Relaxed structures: Im-3m Na(110) on Cmc21 Si2N2O(110)

8 cells of Na(110) on 4 of Si2N2O(110), with [1-1-1] along [1-12]; the film is strained by +4.0% and −1.8% in the plane and −1.2% along its normal. The learned potential PET-MAD placed the film on the substrate, for up to three pairs of terminations. DFT then relaxed up to 6 Å on each side of the interface, with the rest of the substrate held and the rest of the film rigid, and the same atoms of each slab alone.

The interface (N64Na32O32Si64), relaxed in r2SCAN+rVV10:
192
Lattice="4.8488 5.2174 0 -9.6977 10.4348 0 0 0 40.32" pbc="T T F"
N 0.728 2.258 6.543
N -4.121 7.476 6.543
N 0.728 7.476 6.543
N -4.121 12.693 6.543
Si 2.231 2.621 6.96
Si -2.618 7.838 6.96
Si 2.231 7.838 6.96
Si -2.618 13.056 6.96
O -2.034 4.103 7.07
O 2.815 4.103 7.07
O -6.883 9.321 7.07
O -2.034 9.321 7.07
N -1.668 6.679 7.702
N 3.181 6.679 7.702
N -6.517 11.897 7.702
N -1.668 11.897 7.702
Si 0.028 1.683 7.943
Si -4.821 6.901 7.943
Si 0.028 6.901 7.943
Si -4.821 12.118 7.943
Si -2.423 5.224 8.223
Si 2.426 5.224 8.223
Si -7.272 10.442 8.223
Si -2.423 10.442 8.223
N -4.104 5.407 8.511
N 0.745 5.407 8.511
N -8.953 10.624 8.511
N -4.104 10.624 8.511
O 0.22 2.77 9.178
O -4.628 7.987 9.178
O 0.22 7.987 9.178
O -4.628 13.204 9.178
Si -0.003 4.314 9.628
Si -4.852 9.531 9.628
Si -0.003 9.531 9.628
Si -4.852 14.749 9.628
N -1.681 4.71 9.687
N 3.168 4.71 9.687
N -6.53 9.927 9.687
N -1.681 9.927 9.687
N -4.102 4.506 11.167
N 0.747 4.506 11.167
Si -2.429 4.879 11.23
Si 2.42 4.879 11.23
N -8.95 9.723 11.167
N -4.102 9.723 11.167
Si -7.277 10.097 11.23
Si -2.429 10.097 11.23
O -2.17 6.391 11.761
O 2.679 6.391 11.761
O -7.019 11.609 11.761
O -2.17 11.609 11.761
N -1.675 3.775 12.321
N 3.174 3.775 12.321
N -6.524 8.992 12.321
N -1.675 8.992 12.321
Si -0.001 4.005 12.637
Si -4.85 9.223 12.637
Si -0.001 9.223 12.637
Si -4.85 14.44 12.637
Si -2.425 7.545 12.875
Si 2.423 7.545 12.875
Si -7.274 12.763 12.875
Si -2.425 12.763 12.875
N 0.749 2.558 13.191
N -4.1 7.776 13.191
N 0.749 7.776 13.191
N -4.1 12.993 13.191
O -4.594 5.16 13.752
O 0.255 5.16 13.752
O -9.443 10.377 13.752
O -4.594 10.377 13.752
Si -0.001 1.455 14.287
Si -4.85 6.672 14.287
Si -0.001 6.672 14.287
Si -4.85 11.89 14.287
N -1.675 1.84 14.352
N -6.524 7.058 14.352
N -1.675 7.058 14.352
N -6.524 12.275 14.352
N 0.749 1.605 15.829
N -4.1 6.823 15.829
N 0.749 6.823 15.829
N -4.1 12.04 15.829
Si -2.425 7.208 15.894
Si 2.423 7.208 15.894
Si -7.274 12.426 15.894
Si -2.426 12.426 15.894
O -2.17 3.503 16.429
O 2.679 3.503 16.429
O -7.019 8.721 16.429
O -2.17 8.721 16.429
N -1.675 6.105 16.99
N 3.174 6.105 16.99
N -6.524 11.322 16.99
N -1.675 11.322 16.99
Si -0.001 1.118 17.306
Si -4.85 6.335 17.306
Si -0.001 6.335 17.306
Si -4.85 11.553 17.306
Si -2.426 4.658 17.544
Si 2.423 4.658 17.544
Si -7.274 9.875 17.544
Si -2.425 9.875 17.544
N -4.1 4.888 17.86
N 0.749 4.888 17.86
N -8.949 10.106 17.86
N -4.1 10.106 17.86
O 0.255 2.272 18.42
O -4.594 7.489 18.42
O 0.255 7.489 18.42
O -4.594 12.707 18.42
Si -0.002 3.782 18.956
N -1.676 4.161 19.017
N 3.17 4.15 19.018
Si -4.851 9.002 18.956
Si -0.002 8.999 18.952
N -6.522 9.411 19.033
N -1.678 9.368 19.012
Si -4.851 14.22 18.953
N 0.745 3.927 20.503
N -4.1 9.155 20.496
N 0.739 9.164 20.494
Si -2.428 9.562 20.545
N -4.098 14.414 20.492
Si -2.435 4.344 20.55
Si 2.42 4.338 20.56
Si -7.271 9.59 20.575
O -2.225 5.882 21.028
O 2.621 5.886 20.993
O -2.223 11.106 20.992
O -7.04 11.082 21.175
N -1.697 3.257 21.689
N -6.532 8.48 21.694
N -1.694 8.5 21.707
N -6.518 13.718 21.707
Si -0.003 3.453 21.978
Si -4.839 8.671 21.973
Si 0.009 8.681 21.98
Si -4.83 13.914 21.965
Si 2.425 6.949 22.217
Si -2.418 6.972 22.232
Si -2.399 12.179 22.213
Si -7.227 12.242 22.33
N 0.749 7.241 22.546
N -4.076 12.48 22.533
N 0.783 2.066 22.638
N -4.088 7.262 22.583
O 0.204 4.606 23.146
O -4.612 9.845 23.125
O 0.308 9.829 23.134
O -4.5 15.044 23.15
N -1.688 11.671 23.647
N -1.702 6.51 23.676
N 3.159 6.495 23.652
Si -0.048 0.961 23.787
Si -4.869 6.174 23.782
Si -0.043 6.193 23.75
Si -4.813 11.423 23.756
N -6.479 11.831 23.805
Na -2.383 4.141 23.936
Na -2.403 9.341 23.929
Na -7.111 9.461 23.87
Na 1.283 3.382 24.732
Na -5.304 13.988 25.049
Na 2.159 6.53 25.662
Na -2.581 11.883 25.723
Na -2.446 6.697 25.794
Na -6.3 11.338 26.276
Na 0.19 1.039 27.239
Na -0.162 10.421 27.278
Na -4.025 8.972 27.895
Na -1.649 3.982 28.076
Na 0.185 6.995 28.103
Na 2.372 3.887 28.237
Na -3.213 13.687 28.304
Na 0.215 4.297 30.859
Na -4.028 4.949 30.859
Na 2.639 6.906 30.859
Na -1.603 7.558 30.859
Na -5.846 8.21 30.859
Na -3.422 10.819 30.859
Na -7.664 11.471 30.859
Na -5.24 14.08 30.859
Na -0.088 1.367 33.778
Na 2.337 3.975 33.778
Na -1.906 4.627 33.778
Na 0.518 7.236 33.778
Na -3.724 7.888 33.778
Na -1.3 10.497 33.778
Na -5.543 11.149 33.778
Na -3.118 13.758 33.778

The strained slab of Im-3m Na(110) alone (Na32), relaxed in r2SCAN+rVV10:
32
Lattice="4.8488 5.2174 0 -9.6977 10.4348 0 0 0 22.4" pbc="T T F"
Na -3.902 4.955 6.85
Na -3.296 10.825 6.847
Na 0.333 4.291 6.865
Na 2.761 6.899 6.856
Na -1.475 7.561 6.857
Na -5.726 8.216 6.865
Na -7.543 11.472 6.854
Na -5.114 14.075 6.855
Na 0.026 1.353 9.714
Na 2.451 3.963 9.716
Na -1.796 4.617 9.72
Na 0.635 7.225 9.717
Na -3.611 7.882 9.72
Na -7.853 8.534 9.719
Na -1.186 10.487 9.711
Na -5.426 11.14 9.711
Na 0.337 4.298 12.635
Na -3.906 4.95 12.635
Na 2.761 6.907 12.635
Na -1.482 7.559 12.635
Na -5.724 8.211 12.635
Na -3.3 10.82 12.635
Na -7.543 11.472 12.635
Na -5.118 14.081 12.635
Na 0.034 1.367 15.553
Na 2.458 3.976 15.553
Na -1.784 4.628 15.553
Na 0.64 7.237 15.553
Na -3.603 7.889 15.553
Na -7.846 8.541 15.553
Na -1.178 10.498 15.553
Na -5.421 11.15 15.553
